Relaxed structures from a DFT study of randomly placed Al atoms on Zr sites in ZrN (Fm-3m); 5.8 per 100 lattice sites, or 12% of the Zr sites

They can include metastable forms, forms that only their symmetry keeps from distorting, and reference structures, such as a clean host or a free molecule. Many lattices were held, and may come from another functional. Learned potentials proposed many of the starting structures, and made any amorphous part.

A periodic cell (12 Al, 104 N and 92 Zr atoms), relaxed in PBEsol with the lattice free:
208
Lattice="6.7743 -9.0386 6.7712 -11.2779 -6.7668 0.0036 4.5182 -6.7725 -11.2788" pbc="T T T"
N -4.497 -15.922 -9.027
N -2.245 -13.551 -9.021
Zr 0.018 -13.552 -9.037
Zr -4.494 -13.535 -9.023
N -4.508 -11.291 -9.021
Zr -2.251 -11.267 -9.005
N 0.014 -11.279 -9.02
Zr 2.265 -11.294 -9.029
Zr 0.002 -9.019 -9.029
Zr 4.507 -9.024 -9.025
N 2.252 -8.89 -9.022
Al 2.261 -6.772 -9.002
N 4.374 -6.774 -9.032
N 6.781 -11.303 -6.938
N 2.254 -6.771 -6.907
Zr -2.245 -18.063 -6.768
N 0.028 -18.066 -6.779
Zr -4.502 -15.801 -6.768
N -2.239 -15.802 -6.778
Zr 0.025 -15.813 -6.783
N 2.286 -15.809 -6.776
N 4.532 -13.563 -6.769
Zr 6.79 -13.561 -6.768
N -4.506 -13.544 -6.772
Zr -2.25 -13.534 -6.758
N 0.017 -13.54 -6.77
Zr 2.274 -13.546 -6.769
N -6.766 -11.272 -6.755
N 2.266 -11.285 -6.767
Zr 4.537 -11.3 -6.768
Zr 2.247 -9.027 -6.763
N 4.509 -9.038 -6.767
Zr -0.007 -6.786 -6.759
Zr 4.517 -6.772 -6.759
Zr 2.245 -4.508 -6.763
Zr -4.498 -11.274 -6.739
N -2.25 -11.281 -6.733
Zr -0.004 -11.27 -6.74
Zr -2.259 -9.029 -6.733
N -4.506 -9.02 -6.562
N -0.008 -9.029 -6.599
N 0.014 -20.318 -4.507
Zr 2.288 -20.329 -4.521
N -2.242 -18.06 -4.506
Zr -0.005 -18.062 -4.503
N 2.408 -18.069 -4.509
Al 4.533 -18.066 -4.508
N 6.652 -18.065 -4.502
N 4.54 -15.944 -4.505
N -4.508 -15.805 -4.506
Zr -2.246 -15.793 -4.499
N 0.015 -15.801 -4.508
Zr 2.285 -15.81 -4.509
Zr 6.791 -15.815 -4.5
N 2.272 -13.551 -4.496
N 6.78 -13.561 -4.515
Zr 9.023 -13.566 -4.517
Zr -4.511 -13.534 -4.507
Zr -0.002 -13.544 -4.496
Zr 4.534 -13.55 -4.513
Zr -6.753 -11.288 -4.494
Zr -2.259 -11.272 -4.492
Zr 2.242 -11.285 -4.499
N 4.52 -11.294 -4.499
Zr 6.789 -11.306 -4.517
N -4.496 -11.141 -4.491
N -0.019 -11.141 -4.485
Al 0.009 -9.028 -4.462
N 2.106 -9.028 -4.489
Zr 4.518 -9.02 -4.511
N -0.011 -6.915 -4.506
N -4.512 -6.808 -4.501
Zr -2.264 -6.785 -4.5
Zr 2.253 -6.773 -4.5
N 4.505 -6.774 -4.491
Zr -0.001 -4.506 -4.496
N 2.258 -4.512 -4.501
N 9.025 -15.821 -4.446
N -6.638 -9.017 -4.37
Al -4.54 -9.04 -4.428
N -2.293 -9.033 -4.366
N -2.255 -13.517 -4.333
N 4.531 -18.061 -2.378
N -4.512 -9.025 -2.38
N -0.134 -9.036 -2.396
N 6.915 -15.815 -2.255
N 9.038 -13.689 -2.257
N 4.508 -13.564 -2.255
Zr 6.779 -13.569 -2.256
N -4.367 -13.518 -2.255
N -0.137 -13.529 -2.251
N 6.768 -11.288 -2.259
N -6.754 -11.141 -2.253
N -8.874 -9.026 -2.263
Al -6.754 -9.031 -2.295
Al -2.205 -9.038 -2.288
N -6.758 -6.911 -2.264
N -2.268 -6.924 -2.25
Zr -4.512 -6.772 -2.257
Zr -0.006 -6.775 -2.255
N 2.254 -6.778 -2.255
N 0.009 -4.517 -2.26
Zr 2.264 -4.52 -2.255
Zr -0.023 -2.256 -2.252
Zr 0.015 -20.328 -2.242
Zr -2.236 -18.058 -2.248
N 0.013 -18.057 -2.243
Zr 2.275 -18.069 -2.241
Zr -4.51 -15.777 -2.244
Zr 0.009 -15.79 -2.239
N 2.268 -15.805 -2.248
Zr 4.513 -15.828 -2.23
N -2.244 -15.66 -2.247
Al -2.248 -13.527 -2.221
Zr 2.252 -13.543 -2.241
Zr -4.509 -11.279 -2.247
N -2.252 -11.272 -2.157
Zr 0.002 -11.286 -2.234
N 2.243 -11.288 -2.239
Zr 4.492 -11.294 -2.239
Zr 2.249 -9.031 -2.237
N 4.502 -9.027 -2.249
Zr 4.505 -6.773 -2.242
Zr -2.253 -4.522 -2.243
N -2.248 -9.153 -0.183
N -6.749 -9.027 -0.161
N -2.252 -13.417 -0.139
Al -2.243 -11.279 -0.094
Zr 0.019 -18.058 0.006
N -2.245 -18.05 0.009
N -4.503 -15.796 0.008
Zr -2.244 -15.805 0
N 0.012 -15.801 0.016
Zr 2.265 -15.812 0.025
N 4.513 -15.819 0.025
Zr 4.502 -13.562 0.023
N 6.764 -13.558 0.012
Zr -4.498 -13.52 -0.005
Zr 0.012 -13.534 0.011
Zr -6.758 -11.283 -0.003
N -4.366 -11.277 -0.018
N -0.134 -11.285 0.001
Zr 2.242 -11.286 0.022
N 4.511 -11.287 0.015
Zr 6.781 -11.296 0.017
Zr -9.008 -9.018 -0.012
Zr -4.494 -9.037 -0.031
Zr 0.011 -9.045 0.021
Zr 4.504 -9.02 0.008
N -9.032 -6.771 0.007
Zr -6.766 -6.79 -0.021
N -4.505 -6.78 -0.012
Zr -2.25 -6.768 -0.013
N 0.01 -6.785 -0.001
Zr 2.272 -6.785 0.009
N 4.524 -6.769 0.003
Zr -4.507 -4.513 -0.012
N -2.253 -4.514 0.011
Zr -0.004 -4.52 -0.009
N -6.758 -4.375 0.005
Zr -2.259 -2.253 0.002
N -0.003 -2.259 0.002
N 2.263 -13.547 0.184
N 2.271 -9.04 0.198
N 2.262 -4.52 0.165
N -2.239 -11.287 2.089
Zr -4.473 -11.285 2.22
Zr 0.011 -11.295 2.245
Zr -6.756 -9.047 2.243
N -4.493 -9.033 2.227
Zr -2.232 -9.046 2.236
Zr 4.517 -6.757 2.245
Al 2.253 -4.452 2.246
Zr -2.258 -18.062 2.266
Zr -4.479 -15.798 2.257
N -2.235 -15.798 2.259
Zr 0.011 -15.792 2.267
N 4.361 -13.564 2.274
N -4.499 -13.543 2.253
Zr -2.245 -13.529 2.251
N 0.162 -13.547 2.264
Al 2.264 -13.501 2.268
N 2.262 -11.35 2.269
N -6.907 -11.289 2.254
Zr 4.509 -11.313 2.267
N 6.77 -11.292 2.264
N 0.197 -9.049 2.261
Al 2.3 -8.985 2.287
N -2.242 -6.775 2.25
Zr 0.022 -6.794 2.253
N 2.272 -6.825 2.259
N 0.155 -4.525 2.255
N 4.382 -9.042 2.364
N 2.267 -13.559 4.346
N 2.394 -9.047 4.374
Al 4.478 -9.036 4.386
Zr -2.227 -15.806 4.522
Zr -4.503 -13.55 4.507
N -2.246 -13.55 4.498
Zr 0.014 -13.539 4.509
Zr -2.222 -11.303 4.51
Zr 2.266 -11.306 4.516
N 4.518 -11.148 4.525
Zr 0.021 -9.051 4.494
N 6.607 -9.039 4.502
N 4.521 -6.941 4.511
N 0.023 -11.294 4.655
Zr 6.757 -9.041 6.759

A periodic cell (12 Al, 104 N and 92 Zr atoms), relaxed in PBEsol with the lattice free:
208
Lattice="-11.2762 -0.0057 -6.7527 -4.5185 9.0242 9.0247 4.5305 9.035 -9.0294" pbc="T T T"
N -6.748 9.026 -13.537
Zr -4.477 9.024 -13.535
N -6.762 6.765 -11.262
Zr -6.753 9.036 -11.254
Zr -2.243 9.027 -11.266
N 0.026 9.032 -11.283
Zr -9 11.295 -11.263
N -6.744 11.294 -11.259
Zr -4.501 11.287 -11.261
Zr -4.487 6.765 -11.236
N -4.5 9.035 -11.128
Zr -9.02 4.507 -9.031
N -6.75 4.504 -9.016
N -9.018 6.776 -9.021
Zr -6.731 6.774 -8.998
Zr -2.254 6.759 -8.998
N -4.488 6.927 -8.992
Zr -9.019 9.031 -9.002
N -6.609 9.035 -8.989
N -2.393 9.018 -9.004
Zr -0.003 9.011 -9.02
N 2.26 9.032 -9.049
Al -4.502 9.069 -8.978
N -9.008 11.284 -9.001
Zr -6.746 11.285 -9.01
Zr -2.251 11.284 -9.012
Zr -8.991 13.539 -9.016
N -4.502 11.16 -8.886
N -6.743 13.532 -8.87
Zr -8.989 2.243 -6.774
N -11.265 2.258 -6.765
N -6.721 2.255 -6.762
N -9 4.515 -6.755
Zr -6.717 4.523 -6.76
N -4.335 4.51 -6.763
Zr -8.994 6.783 -6.76
Zr -4.485 6.756 -6.764
Zr -0.025 6.775 -6.759
N 2.256 6.755 -6.771
Zr -2.261 9.043 -6.772
N -0.013 9.03 -6.768
Zr 2.244 9.025 -6.776
N -4.506 9.145 -6.776
Al -4.541 11.248 -6.761
N -2.397 11.291 -6.757
Zr -0.007 11.283 -6.778
N 2.256 11.297 -6.788
N -4.617 13.388 -6.753
N -8.872 13.526 -6.751
Al -6.703 13.483 -6.754
Zr -2.259 13.536 -6.768
N -6.738 15.641 -6.752
N -11.259 15.784 -6.762
Zr -8.982 15.786 -6.769
Al -2.2 4.454 -6.721
N -11.261 6.773 -6.75
N -6.74 6.785 -6.747
N -9.007 9.031 -6.746
Zr -6.738 9.028 -6.74
Zr -9.007 11.28 -6.743
N -6.651 11.395 -6.738
N -2.25 6.64 -6.631
N -2.25 4.428 -4.651
N -4.505 11.134 -4.617
N -6.749 13.523 -4.618
N -9.005 2.247 -4.492
Zr -6.745 2.248 -4.511
Zr -11.278 2.265 -4.483
N -4.345 2.258 -4.532
N -11.272 4.521 -4.502
Zr -9.009 4.524 -4.488
N -6.738 4.514 -4.503
Zr -4.472 4.504 -4.532
Zr -0.014 4.507 -4.538
Zr 2.252 6.75 -4.526
Zr -11.284 6.782 -4.497
N -9.008 6.786 -4.493
Zr -6.74 6.794 -4.506
N -0.172 6.765 -4.515
N -4.377 6.909 -4.525
Al -2.296 6.859 -4.548
N -2.383 8.921 -4.524
Zr -8.993 9.035 -4.488
N -6.592 9.026 -4.501
Al -4.473 9.039 -4.522
Zr -0.002 9.014 -4.515
N 2.252 9.025 -4.511
Zr -11.259 11.279 -4.492
N -9.019 11.275 -4.49
Zr -6.757 11.264 -4.481
Zr -2.278 11.284 -4.509
N -0.003 11.292 -4.52
N -11.29 13.531 -4.501
Zr -8.997 13.52 -4.486
Zr -4.514 13.531 -4.507
N -2.261 13.537 -4.523
Zr 0.005 13.573 -4.525
Zr -11.277 15.774 -4.493
N -9.011 15.793 -4.498
Zr -6.745 15.783 -4.506
N -4.493 15.788 -4.513
N -11.386 9.037 -4.375
N -2.24 2.26 -2.451
N -2.257 6.766 -2.436
N -13.423 9.031 -2.372
N -4.513 9.04 -2.393
N -6.77 2.26 -2.252
Zr -4.496 2.261 -2.275
Zr 0 2.254 -2.29
N -4.493 4.522 -2.279
Zr -2.244 4.509 -2.293
N -0.002 4.511 -2.286
N -6.759 6.779 -2.251
Zr -4.495 6.798 -2.26
Zr -0.022 6.774 -2.268
Al -11.304 9.035 -2.281
N -0.001 9.025 -2.256
N -2.257 11.278 -2.257
Zr -11.285 13.526 -2.251
Zr -2.261 13.523 -2.263
N 0.009 13.547 -2.252
Zr -4.516 15.785 -2.25
N -2.25 15.798 -2.266
Zr 0.014 15.816 -2.282
Zr -11.278 4.508 -2.228
N -9.02 4.513 -2.23
Zr -6.758 4.523 -2.244
Zr -9.02 6.783 -2.229
N -11.272 6.897 -2.249
N -9.165 9.032 -2.245
Zr -6.746 9.045 -2.249
Zr -2.274 9.035 -2.248
N -11.286 11.139 -2.244
Zr -9.004 11.275 -2.228
Zr -4.52 11.265 -2.236
Zr 0 11.278 -2.247
N -9.022 13.53 -2.226
Zr -6.76 13.506 -2.22
N -4.513 13.526 -2.242
N -6.763 15.781 -2.231
N -6.756 11.276 -2.064
N -11.278 9.029 -0.132
N -4.516 2.256 -0.006
Zr -2.259 2.26 -0.022
Zr -9.029 4.53 0.029
N -6.775 4.52 0.013
Zr -4.513 4.544 -0.013
N -2.262 4.523 -0.025
Zr -0.014 4.526 -0.029
N -13.526 6.765 0.008
Zr -11.266 6.766 0.018
N -9.017 6.774 0.017
Zr -6.766 6.788 0.019
N -4.518 6.801 0.002
Zr -2.259 6.798 -0.005
Zr -13.528 9.02 0.001
Zr -9.003 9.02 0.017
Zr -4.504 9.045 0.006
Zr -0.008 9.037 0.003
N -13.52 11.268 -0.005
Zr -11.267 11.272 0.003
N -8.866 11.273 0.027
Zr -2.273 11.266 0.01
N 0.001 11.282 0.008
Zr -8.984 13.528 0.025
Zr -4.533 13.516 0.02
N -2.263 13.525 0.013
Zr -0.015 13.527 0.012
N -4.523 15.778 0.009
Zr -2.265 15.789 0.003
Al -6.72 11.271 0.113
N -4.644 11.276 0.13
N -2.26 9.035 0.176
N -6.747 9.166 0.166
N -6.758 13.401 0.166
N -4.528 4.525 2.244
Zr -2.259 4.526 2.245
Zr -4.511 6.806 2.245
N -2.261 6.942 2.249
Zr -9.019 6.782 2.259
N -6.752 6.94 2.258
N -13.516 9.008 2.266
Zr -11.255 9.015 2.259
N -8.863 9.042 2.26
Al -6.742 9.115 2.255
N -4.533 9.146 2.251
Al -2.219 9.075 2.291
Al -4.6 11.234 2.258
N -2.407 11.16 2.259
Zr -9 11.289 2.259
N -6.667 11.26 2.268
N -4.634 13.402 2.258
Zr -2.285 13.519 2.268
N -6.746 9.16 4.349
Al -6.722 11.266 4.411
N -4.645 11.282 4.373
N -2.261 4.528 4.497
Zr -6.768 6.77 4.493
N -4.513 6.795 4.487
Zr -2.252 6.786 4.504
N -11.272 9.015 4.513
Zr -9.009 9.024 4.496
Zr -4.52 9.037 4.491
Zr -2.268 11.285 4.496
N -2.27 13.524 4.5
Zr -6.764 9.039 6.748
N -4.513 9.035 6.739
Zr -4.509 9.021 8.997

A periodic cell (12 Al, 104 N and 92 Zr atoms), relaxed in PBEsol with the lattice free:
208
Lattice="-0.0012 -9.0367 9.0159 -4.5043 9.0522 9.032 -13.5134 -2.2642 -2.2572" pbc="T T T"
N -9.015 -2.262 -0.185
Zr -11.255 -2.258 -0.03
N -13.503 -2.122 -0.019
N -6.772 -0.013 -0.004
N -13.502 0.013 2.075
N -6.774 -2.266 2.241
N -11.253 -2.25 2.246
Zr -9.017 -2.247 2.244
Zr -6.761 -0.004 2.25
Zr -2.234 0.02 2.249
Zr -13.508 -6.784 2.259
N -13.515 -4.526 2.257
Zr -11.259 -4.513 2.253
Zr -4.519 -2.253 2.251
N -2.248 -2.251 2.26
Zr -13.5 -2.244 2.255
Zr -11.264 0.004 2.259
N -4.495 0.003 2.269
Zr -13.498 2.248 2.262
Zr -9.022 2.243 2.259
N -15.747 2.259 2.256
N -11.267 2.254 2.25
N -6.752 2.265 2.265
Zr -4.493 2.256 2.267
N -9.012 -4.515 2.396
N -9.005 -0.005 2.403
Zr -11.278 -6.796 4.512
Zr -6.769 -6.779 4.512
N -9.019 -6.656 4.511
Al -9.018 -4.579 4.513
Zr -13.502 -4.518 4.537
N -11.101 -4.519 4.512
N -6.921 -4.519 4.499
Zr -4.502 -4.525 4.525
N -2.253 -4.522 4.518
N -13.513 -2.257 4.515
Zr -11.252 -2.254 4.51
Zr -6.764 -2.25 4.516
N -4.504 -2.263 4.514
Zr -2.248 -2.256 4.519
N -9.009 -2.216 4.494
Zr -13.505 0.002 4.5
N -11.107 0.004 4.502
Al -9.005 0.026 4.513
N -6.908 0.004 4.516
Zr -4.491 0.005 4.529
N -2.244 0.008 4.521
N -9.013 2.138 4.519
Zr -15.748 2.265 4.513
Zr -11.269 2.253 4.513
Zr -6.762 2.268 4.529
N -4.498 2.263 4.527
Zr -2.229 2.265 4.5
Zr -13.521 4.516 4.532
Zr -9.037 4.536 4.532
N -6.776 4.521 4.523
Zr -4.501 4.521 4.527
N -13.507 2.262 4.643
N -13.518 -6.79 4.657
N -15.762 0.005 4.674
N -9.019 -4.527 6.604
N -9.012 0.01 6.628
Zr -9.018 -2.254 6.746
Zr -11.266 0.003 6.748
N -9.156 -9.123 6.762
Al -11.312 -9.021 6.798
Zr -6.776 -9.031 6.764
N -11.379 -6.89 6.763
N -2.247 -6.917 6.773
Al -13.486 -6.841 6.797
Zr -9.019 -6.792 6.766
N -6.776 -6.778 6.76
Zr -4.508 -6.788 6.759
N -13.63 -4.651 6.781
Zr -11.27 -4.51 6.76
Zr -6.756 -4.521 6.758
N -4.488 -4.514 6.768
Zr -2.235 -4.534 6.771
Zr -13.506 -2.256 6.755
N -11.26 -2.26 6.759
N -6.757 -2.256 6.767
Zr -4.489 -2.25 6.785
N -15.743 -2.09 6.769
Al -15.649 0.049 6.764
Zr -6.756 0.008 6.777
N -4.492 0.013 6.776
Zr -2.238 0.015 6.8
N -13.618 0.114 6.761
N -15.645 2.149 6.77
Al -13.545 2.221 6.768
N -11.427 2.255 6.763
Zr -9.015 2.278 6.768
Zr -4.498 2.269 6.796
N -13.537 4.416 6.773
Zr -15.761 4.537 6.767
Zr -11.287 4.514 6.772
N -9.021 4.527 6.761
Zr -6.777 4.523 6.78
N -4.514 4.526 6.781
Zr -18.008 6.774 6.768
Zr -9.026 6.779 6.77
Zr -4.511 6.803 6.79
N -13.406 -8.945 6.859
N -2.23 -2.263 6.947
N -6.759 2.274 6.931
Al -13.459 -9.003 8.944
N -11.373 -9.038 8.885
N -2.239 -9.026 8.878
N -13.504 -6.897 8.91
N -15.764 0.01 8.877
N -13.512 2.264 8.884
Zr -9.017 -9.032 9.003
Zr -4.504 -9.036 9.004
Zr -11.265 -6.781 9.013
N -9.013 -6.779 9.011
Zr -6.757 -6.782 9.01
N -4.482 -6.774 9.024
Zr -2.236 -6.79 9.016
Zr -13.501 -4.52 9.013
N -11.26 -4.526 9.011
Zr -9.013 -4.522 9.006
N -6.759 -4.512 9.025
Zr -4.504 -4.514 9.014
N -2.106 -4.451 9.027
Al -2.181 -2.443 9.026
Zr -15.764 -2.25 9.008
N -13.514 -2.264 9.019
Zr -11.262 -2.265 8.999
N -9.002 -2.256 9.011
N -4.304 -2.259 9.025
Zr -6.752 -2.245 9.023
Zr -13.509 0.005 9.034
N -11.258 0.005 9.011
Zr -9.005 0.006 9.032
Zr -4.489 0.014 9.023
N -6.754 0.162 9.032
Zr -15.764 2.274 9.03
Zr -11.277 2.272 9.013
N -8.878 2.266 9.021
Al -6.775 2.273 9.029
N -4.546 2.284 9.036
N -6.751 4.395 9.031
Zr -18 4.532 9.024
N -15.75 4.538 9.011
Zr -13.516 4.525 8.996
N -11.277 4.534 9.018
Zr -9.021 4.527 9.012
Zr -4.507 4.542 9.027
Zr -11.287 6.789 9.01
N -9.015 6.791 9.027
Zr -6.748 6.818 9.02
N -4.5 6.797 9.037
N -2.237 -2.258 11.11
N -6.754 2.27 11.139
N -2.101 -6.771 11.254
Zr -15.764 -4.514 11.291
N -13.527 -4.512 11.285
Zr -11.28 -4.521 11.276
N -9.004 -4.515 11.282
Zr -6.74 -4.502 11.281
N -4.487 -4.513 11.28
Zr -2.234 -4.535 11.284
N -15.764 -2.251 11.274
Zr -13.52 -2.25 11.283
Zr -9.02 -2.246 11.288
N -6.757 -2.244 11.272
Zr -4.494 -2.244 11.259
Zr -15.777 0.009 11.299
N -13.528 0.005 11.292
Zr -11.272 0.008 11.286
N -9 0.009 11.281
Zr -6.747 0.011 11.265
N -4.504 0.015 11.28
N -15.762 2.271 11.293
Zr -13.514 2.269 11.289
N -11.271 2.27 11.284
Zr -9.021 2.264 11.274
Zr -4.495 2.272 11.276
Zr -11.276 4.527 11.274
N -9.008 4.531 11.289
Zr -6.751 4.532 11.293
N -4.505 4.537 11.288
N -11.282 -2.253 11.423
N -15.768 -4.502 13.538
N -11.279 -4.382 13.538
N -9.182 -2.257 13.546
Zr -6.761 -2.254 13.535
Zr -15.774 -2.239 13.542
N -4.504 -2.248 13.531
N -11.284 -0.121 13.546
Zr -18.001 0.01 13.534
Zr -13.534 0.021 13.538
Zr -9.034 0.005 13.544
Zr -4.507 0.02 13.545
N -9.013 2.266 13.533
N -4.509 2.278 13.542
Al -11.324 -2.249 13.588
Zr -6.76 2.265 13.561
N -13.424 -2.242 13.673
N -15.771 0.006 13.677
N -6.769 0.006 13.665
N -11.437 -2.241 15.673
Al -13.539 -2.098 15.749
N -15.632 -2.138 15.773
N -6.778 -2.106 15.795
N -8.881 0.004 15.784
Al -6.761 0.012 15.787
N -4.644 0.021 15.797
